Relaxed structures from a DFT study of a stack of monoclinic HfO2(001) on amorphous SiO2

They can include metastable forms and reference structures, such as a clean host or a free molecule. Learned potentials proposed many of the starting structures, and made any amorphous part.

A periodic cell (Hf50O178Si39), relaxed in r2SCAN:
267
Lattice="11.4649 0 0 0.1224 11.5557 0 0 0 26.6217" pbc="T T T"
O 0.531 4.081 0.05
O 10.489 1.836 0.102
O 2.878 8.643 0.088
O 7.935 8.841 0.114
O 3.446 11.32 0.086
O 1.169 6.733 0.199
O 6.146 4.164 0.3
O 2.775 2.295 0.509
O 9.645 5.296 0.533
O 0.585 9.311 0.509
O 7.448 0.253 0.622
Hf 5.673 11.405 0.69
O 5.456 7.013 0.755
Hf 3.545 6.781 0.95
Hf 9.993 9.018 0.976
Hf 0.777 2.234 1.22
Hf 7.754 4.493 1.238
Hf 9.12 0.788 1.401
Hf 4.723 3.193 1.385
Hf 2.404 10.098 1.548
Hf 0.132 5.584 1.582
O 3.607 4.899 1.748
Hf 6.822 7.988 1.68
O 1.188 0.314 1.772
O 8.306 2.689 1.805
O 5.854 9.729 1.89
O 10.631 7.356 2.001
O 5.471 1.448 2.362
O 10.129 10.691 2.398
O 0.912 3.773 2.542
O 7.748 6.165 2.463
O 3.29 8.356 2.565
O 10.812 1.749 2.739
O 8.614 8.67 2.724
O 6.294 4.023 2.822
O 1.678 6.275 2.819
O 3.858 10.969 2.773
O 3.544 2.856 3.231
O 10.33 5.118 3.234
O 8.141 0.56 3.285
O 1.247 9.738 3.272
O 5.888 7.581 3.498
Hf 0.212 0.004 3.654
Hf 7.143 2.297 3.687
Hf 2.619 4.62 3.698
Hf 9.495 6.972 3.712
Hf 4.836 9.352 3.748
Hf 3.974 1.055 4.028
Hf 1.774 7.934 4.129
Hf 8.668 10.303 4.098
Hf 10.86 3.355 4.155
Hf 6.319 5.689 4.175
O 1.937 0.789 4.405
O 8.854 3.041 4.504
O 4.322 5.392 4.475
O 6.654 10.032 4.456
O 11.228 7.558 4.563
O 5.867 1.315 5.034
O 10.549 10.552 5.045
O 1.311 3.637 5.1
O 8.223 5.928 5.118
O 3.65 8.248 5.159
O 11.15 1.469 5.338
O 4.372 10.726 5.347
O 6.601 3.782 5.387
O 2.063 6.079 5.417
O 8.95 8.387 5.375
O 3.596 2.044 5.906
O 1.364 8.971 5.922
O 8.28 11.298 5.929
O 10.499 4.38 5.964
O 5.958 6.588 6.057
Hf 1.592 1.736 6.287
Hf 10.852 8.618 6.344
Hf 6.28 10.959 6.298
Hf 8.48 4.054 6.35
Hf 3.928 6.355 6.38
Hf 9.906 0.415 6.711
Hf 5.319 2.747 6.718
Hf 3.108 9.651 6.745
Hf 0.775 5.061 6.789
Hf 7.703 7.344 6.791
O 2.138 11.444 7.039
O 8.97 2.234 7.131
O 4.365 4.53 7.139
O 6.715 9.12 7.099
O 11.317 6.854 7.235
O 10.882 10.274 7.644
O 6.213 1.046 7.658
O 1.655 3.35 7.712
O 8.578 5.649 7.774
O 4.006 7.953 7.768
O 4.782 10.517 7.933
O 0.101 1.288 7.951
O 7.017 3.625 7.998
O 2.447 5.916 8.045
O 9.352 8.191 8.035
O 8.829 0.08 8.523
O 4.281 2.429 8.544
O 2.008 9.296 8.51
O 11.157 4.706 8.627
O 6.669 7.032 8.689
Hf 7.913 1.871 8.907
Hf 5.668 8.804 8.945
Hf 1.089 11.111 8.878
Hf 3.323 4.206 8.979
Hf 10.233 6.513 9.073
Hf 4.706 0.594 9.287
Hf 0.163 2.891 9.375
Hf 7.103 5.203 9.441
Hf 9.383 9.829 9.358
Hf 2.497 7.553 9.457
O 2.708 0.248 9.668
O 7.394 9.533 9.725
O 9.638 2.437 9.87
O 5.096 4.888 9.864
O 0.531 7.1 9.923
O 11.263 10.122 10.205
O 6.594 0.834 10.254
O 2.026 3.17 10.305
O 8.967 5.379 10.41
O 4.432 7.729 10.396
O 0.461 0.987 10.546
O 7.334 3.289 10.54
O 5.138 10.227 10.515
O 2.831 5.597 10.643
O 9.691 7.915 10.731
O 4.32 1.611 11.076
O 2.114 8.839 11.112
O 8.97 10.951 11.139
O 11.256 3.862 11.266
Hf 2.315 1.202 11.531
O 6.716 6.108 11.527
Hf 9.217 3.621 11.597
Hf 4.71 5.914 11.638
Hf 7.062 10.453 11.605
Hf 0.118 8.248 11.713
Hf 6.133 2.188 11.798
Hf 10.754 11.53 11.834
Hf 3.858 9.461 11.905
Hf 1.557 4.585 12.039
Hf 8.417 7.021 12.377
O 7.529 8.751 12.372
O 3.031 11.139 12.358
O 5.008 3.845 12.495
O 1.466 6.875 12.575
O 11.005 9.83 12.714
O 9.642 1.65 12.8
O 2.538 2.881 12.849
O 7.212 0.66 12.882
O 4.01 7.71 13.012
O 0.701 0.658 13.144
O 7.609 3.066 13.055
O 9.359 4.927 13.101
O 5.463 10.495 13.091
O 10.488 7.064 13.173
O 3.289 5.389 13.282
Si 3.996 3.087 13.548
O 4.777 1.581 13.614
Si 2.717 6.882 13.599
Si 8.252 1.698 13.652
O 0.484 4.777 13.667
Si 10.593 5.579 13.946
Si 5.034 0.032 14.247
O 1.6 9.824 14.268
O 8.083 6.926 14.36
Si 0.839 11.294 14.466
O 3.873 3.502 15.061
O 2.293 7.402 15.077
O 3.933 11.006 15.09
O 10.792 11.042 15.052
O 8.205 1.669 15.276
O 6.141 0.235 15.395
O 10.411 5.392 15.548
Si 1.595 8.796 15.538
O 8.942 9.14 15.529
O 1.535 0.419 15.711
Si 8.229 7.68 15.76
O 11.504 8.644 15.933
Si 10.338 9.789 15.99
Si 6.89 1.381 16.236
Si 2.904 11.116 16.315
O 5.997 2.736 16.424
O 6.767 7.854 16.406
Si 4.604 3.582 16.485
O 2.42 9.598 16.697
O 4.78 5.161 16.761
O 9.05 6.937 16.978
Si 10.264 5.879 17.08
O 3.537 2.975 17.526
O 10.222 10.335 17.491
O 3.427 0.32 17.573
O 0.171 6.586 17.571
O 7.205 0.786 17.706
O 4.575 7.713 17.652
Si 6.087 8.319 17.778
Si 4.211 6.149 17.92
O 6.322 9.907 17.861
O 2.633 5.984 18.119
O 10.015 4.718 18.23
Si 3.085 1.692 18.378
O 1.507 1.704 18.695
Si 7.032 11.083 18.716
Si 1.221 6.378 18.774
Si 10.065 10.588 19.064
O 4.995 5.658 19.247
O 6.662 7.7 19.179
O 10.743 0.377 19.448
O 8.469 10.688 19.376
O 1.368 7.731 19.628
O 3.981 1.736 19.704
Si 10.718 4.398 19.691
O 0.665 5.196 19.727
Si 0.386 1.476 19.847
O 10.762 9.38 19.898
O 5.943 11.379 19.872
O 11.02 2.846 19.976
Si 6.154 6.436 20.051
O 7.398 5.462 20.327
Si 0.743 8.93 20.487
O 1.823 10.15 20.452
Si 4.826 0.789 20.694
O 9.809 4.872 20.948
O 1.184 1.022 21.208
O 5.854 1.713 21.517
O 5.471 6.826 21.481
O 3.681 0.004 21.571
Si 8.338 5.021 21.566
Si 2.196 11.257 21.593
O 5.226 4.194 21.977
O 0.558 8.489 22.041
O 7.756 3.6 22.155
Si 6.254 3.005 22.375
Si 5.034 5.699 22.56
O 8.298 6.194 22.709
O 1.708 10.621 23.026
O 3.541 5.828 23.1
Si 0.745 9.336 23.405
O 6.062 2.483 23.907
O 5.997 5.821 23.857
O 10.769 9.804 23.948
Si 7.385 6.599 24.005
O 10.122 0.695 24.326
O 7.101 8.162 24.266
O 11.236 2.979 24.412
O 1.7 4.685 24.356
O 8.272 10.406 24.499
O 3.53 1.429 24.584
Si 3.213 5.177 24.557
O 1.335 8.405 24.589
O 10.697 5.494 24.756
Si 9.801 10.759 24.8
Si 4.806 2.432 24.901
O 4.131 3.889 24.933
Si 0.326 4.355 25.062
Si 11.088 1.605 25.202
O 8.132 6.019 25.329
Si 7.264 9.412 25.301
O 1.122 1.06 25.663
O 3.447 6.226 25.706
O 5.933 10.198 25.721
Si 9.68 6.211 25.782
Si 2.756 1.089 25.973
O 10.133 7.722 26.002
Si 1.378 8.216 26.189
O 5.214 1.829 26.371
O 9.97 10.763 26.419

A periodic cell (Hf50O178Si39), relaxed in HSE06:
267
Lattice="11.4649 0 0 0.1224 11.5557 0 0 0 26.6217" pbc="T T T"
O 10.499 1.832 0.11
O 0.528 4.082 0.056
O 2.878 8.646 0.092
O 7.941 8.838 0.106
O 3.455 11.327 0.095
O 1.181 6.738 0.213
O 6.158 4.155 0.314
O 2.783 2.301 0.516
O 9.636 5.298 0.526
O 0.59 9.31 0.513
O 7.457 0.261 0.622
Hf 5.69 11.408 0.68
O 5.455 7.022 0.758
Hf 3.546 6.786 0.95
Hf 9.999 9.017 0.975
Hf 0.785 2.235 1.225
Hf 7.759 4.49 1.253
Hf 9.124 0.792 1.41
Hf 4.727 3.197 1.394
Hf 0.129 5.589 1.587
Hf 2.407 10.101 1.554
Hf 6.821 7.996 1.678
O 1.196 0.318 1.782
O 8.313 2.688 1.819
O 3.618 4.907 1.762
O 5.854 9.735 1.889
O 10.629 7.355 2.007
O 5.47 1.452 2.365
O 10.128 10.693 2.401
O 0.908 3.779 2.545
O 7.744 6.17 2.466
O 3.284 8.359 2.568
O 10.823 1.748 2.741
O 8.617 8.671 2.72
O 6.304 4.021 2.83
O 1.675 6.272 2.825
O 3.856 10.964 2.786
O 3.544 2.856 3.229
O 10.325 5.118 3.229
O 8.144 0.56 3.286
O 1.248 9.74 3.271
O 5.888 7.584 3.491
Hf 0.216 0.003 3.655
Hf 7.146 2.293 3.691
Hf 2.621 4.621 3.697
Hf 9.494 6.971 3.711
Hf 4.837 9.351 3.748
Hf 3.971 1.056 4.032
Hf 1.769 7.934 4.132
Hf 8.666 10.303 4.101
Hf 10.859 3.355 4.159
Hf 6.316 5.692 4.178
O 1.937 0.792 4.412
O 8.856 3.041 4.511
O 4.322 5.392 4.483
O 6.655 10.032 4.46
O 11.227 7.56 4.568
O 5.862 1.32 5.037
O 10.545 10.558 5.047
O 1.307 3.641 5.103
O 8.217 5.934 5.119
O 3.643 8.254 5.159
O 11.155 1.47 5.338
O 4.38 10.724 5.35
O 6.607 3.781 5.388
O 2.068 6.079 5.416
O 8.955 8.387 5.373
O 3.597 2.049 5.902
O 1.364 8.973 5.92
O 8.281 11.302 5.925
O 10.499 4.386 5.958
O 5.958 6.596 6.051
Hf 1.596 1.741 6.285
Hf 8.483 4.058 6.348
Hf 10.855 8.622 6.343
Hf 6.284 10.963 6.296
Hf 3.93 6.36 6.377
Hf 9.905 0.421 6.713
Hf 5.319 2.754 6.719
Hf 3.108 9.657 6.746
Hf 0.774 5.067 6.79
Hf 7.701 7.35 6.793
O 2.138 11.447 7.042
O 8.971 2.238 7.134
O 4.368 4.536 7.143
O 6.717 9.126 7.104
O 11.317 6.858 7.238
O 10.879 10.28 7.644
O 6.208 1.051 7.659
O 1.651 3.356 7.713
O 8.572 5.657 7.77
O 4.001 7.96 7.767
O 0.105 1.29 7.949
O 4.787 10.519 7.932
O 7.023 3.625 7.994
O 2.45 5.917 8.04
O 9.356 8.193 8.034
O 8.827 0.082 8.518
O 4.281 2.433 8.538
O 2.01 9.302 8.507
O 11.156 4.708 8.618
O 6.667 7.035 8.68
Hf 7.912 1.872 8.902
Hf 5.669 8.807 8.94
Hf 1.089 11.114 8.874
Hf 3.324 4.208 8.974
Hf 10.233 6.512 9.068
Hf 4.703 0.597 9.286
Hf 0.16 2.894 9.374
Hf 7.1 5.207 9.437
Hf 9.378 9.832 9.359
Hf 2.491 7.555 9.454
O 2.707 0.259 9.665
O 7.392 9.536 9.73
O 9.638 2.438 9.87
O 5.096 4.893 9.863
O 0.529 7.101 9.924
O 11.257 10.134 10.201
O 6.587 0.844 10.254
O 2.021 3.181 10.305
O 8.963 5.376 10.396
O 4.426 7.738 10.39
O 0.466 0.992 10.548
O 7.338 3.291 10.531
O 5.139 10.229 10.513
O 2.835 5.601 10.636
O 9.695 7.912 10.731
O 4.318 1.622 11.066
O 2.111 8.831 11.108
O 8.971 10.95 11.137
O 11.253 3.869 11.253
Hf 2.321 1.21 11.525
O 6.716 6.118 11.516
Hf 9.217 3.624 11.586
Hf 4.71 5.923 11.627
Hf 7.063 10.456 11.604
Hf 0.116 8.246 11.712
Hf 6.129 2.199 11.794
Hf 10.757 11.531 11.832
Hf 3.854 9.464 11.898
Hf 1.554 4.591 12.031
O 3.021 11.138 12.341
Hf 8.411 7.029 12.387
O 7.524 8.757 12.376
O 5.01 3.857 12.49
O 1.463 6.868 12.574
O 11.016 9.834 12.708
O 9.635 1.647 12.796
O 2.542 2.89 12.845
O 7.203 0.67 12.878
O 7.614 3.069 13.04
O 4.005 7.704 12.996
O 9.348 4.941 13.085
O 5.455 10.507 13.086
O 0.69 0.649 13.153
O 10.484 7.066 13.177
O 3.287 5.386 13.272
Si 3.996 3.108 13.542
O 4.779 1.601 13.597
Si 8.247 1.702 13.644
Si 2.717 6.878 13.589
O 0.47 4.774 13.652
Si 10.584 5.576 13.937
Si 5.031 0.054 14.233
O 1.601 9.819 14.268
O 8.074 6.924 14.366
Si 0.822 11.277 14.466
O 3.892 3.513 15.056
O 2.304 7.403 15.064
O 10.783 11.012 15.06
O 3.919 11.059 15.073
O 8.195 1.68 15.267
O 6.134 0.251 15.383
O 10.406 5.369 15.536
Si 1.616 8.796 15.537
O 8.968 9.097 15.565
O 1.506 0.4 15.718
Si 8.229 7.652 15.776
O 11.537 8.643 15.963
Si 10.355 9.765 16.014
Si 6.888 1.387 16.232
Si 2.897 11.124 16.302
O 5.998 2.74 16.435
O 6.773 7.852 16.423
Si 4.604 3.582 16.489
O 2.46 9.595 16.677
O 4.771 5.157 16.779
O 9.03 6.875 16.982
Si 10.256 5.832 17.073
O 3.531 2.967 17.515
O 10.236 10.317 17.509
O 3.405 0.322 17.568
O 0.154 6.548 17.567
O 7.204 0.777 17.693
O 4.577 7.707 17.657
Si 6.085 8.314 17.79
Si 4.2 6.149 17.93
O 6.321 9.899 17.878
O 2.622 5.995 18.126
O 10.02 4.667 18.218
Si 3.075 1.691 18.374
O 1.502 1.713 18.701
Si 7.034 11.085 18.714
Si 1.201 6.363 18.774
Si 10.065 10.588 19.076
O 6.654 7.693 19.189
O 4.974 5.662 19.258
O 10.743 0.377 19.446
O 8.47 10.697 19.373
O 1.323 7.715 19.628
O 3.976 1.729 19.696
Si 10.712 4.375 19.687
O 0.654 5.177 19.724
Si 0.388 1.467 19.853
O 10.749 9.389 19.929
O 5.953 11.393 19.87
O 11.022 2.832 20.001
Si 6.139 6.432 20.056
O 7.376 5.45 20.322
Si 0.728 8.916 20.499
O 1.823 10.12 20.456
Si 4.821 0.788 20.687
O 9.791 4.862 20.926
O 1.188 0.995 21.202
O 5.833 1.718 21.518
O 5.462 6.826 21.483
Si 8.325 5.012 21.552
Si 2.201 11.232 21.585
O 3.805 11.543 21.553
O 5.226 4.2 21.991
O 7.748 3.594 22.148
O 0.554 8.475 22.051
Si 6.248 3.003 22.377
Si 5.033 5.704 22.567
O 8.293 6.192 22.685
O 1.72 10.602 23.021
O 3.541 5.827 23.108
Si 0.751 9.328 23.409
O 6.06 2.477 23.905
O 6.001 5.843 23.854
O 10.78 9.809 23.949
Si 7.396 6.61 23.985
O 10.139 0.695 24.335
O 7.12 8.172 24.25
O 11.237 2.979 24.422
O 1.708 4.67 24.364
O 8.286 10.409 24.495
O 3.532 1.432 24.592
Si 3.216 5.173 24.561
O 1.337 8.406 24.598
O 10.712 5.495 24.761
Si 9.812 10.761 24.801
Si 4.808 2.432 24.903
O 4.141 3.889 24.931
Si 0.332 4.353 25.069
Si 11.097 1.607 25.213
O 8.15 6.03 25.299
Si 7.279 9.414 25.294
O 1.134 1.075 25.68
O 3.444 6.215 25.712
O 5.95 10.2 25.716
Si 9.686 6.21 25.777
Si 2.769 1.097 25.985
O 10.146 7.715 26.013
Si 1.381 8.217 26.195
O 5.21 1.831 26.373
O 9.975 10.758 26.418
